Relaxed crystal structures

Cs2SnSb2 (Ibam), relaxed in r2SCAN+rVV10:
{"group": "Ibam", "cell": {"a": 15.503, "b": 8.049, "c": 7.447}, "sites": [["Cs", "8j", 0.358, 0.1693, 0], ["Sn", "4a", 0, 0, 0.25], ["Sb", "8j", 0.1037, 0.1768, 0]]}

Cs2PtSb2 (Cmcm), relaxed in r2SCAN+rVV10:
{"group": "Cmcm", "cell": {"a": 7.442, "b": 15.005, "c": 6.871}, "sites": [["Cs", "4c", 0, 0.8029, 0.25], ["Cs", "4c", 0, 0.3958, 0.25], ["Pt", "4a", 0, 0, 0], ["Sb", "8g", 0.1883, 0.0985, 0.25]]}

Yb2CdSb2 (Cmc21), relaxed in r2SCAN+rVV10:
{"group": "Cmc2_1", "cell": {"a": 4.617, "b": 17.178, "c": 6.989}, "sites": [["Yb", "4a", 0, 0.3046, 0.49], ["Yb", "4a", 0, 0.4811, 0.1844], ["Cd", "4a", 0, 0.1012, 0.3635], ["Sb", "4a", 0, 0.0687, -0.0422], ["Sb", "4a", 0, 0.3188, -0.014]]}

Cs2PdSb2 (Cmcm), relaxed in r2SCAN+rVV10:
{"group": "Cmcm", "cell": {"a": 7.527, "b": 15.081, "c": 6.767}, "sites": [["Cs", "4c", 0, 0.8012, 0.25], ["Cs", "4c", 0, 0.3966, 0.25], ["Pd", "4a", 0, 0, 0], ["Sb", "8g", 0.1852, 0.1008, 0.25]]}
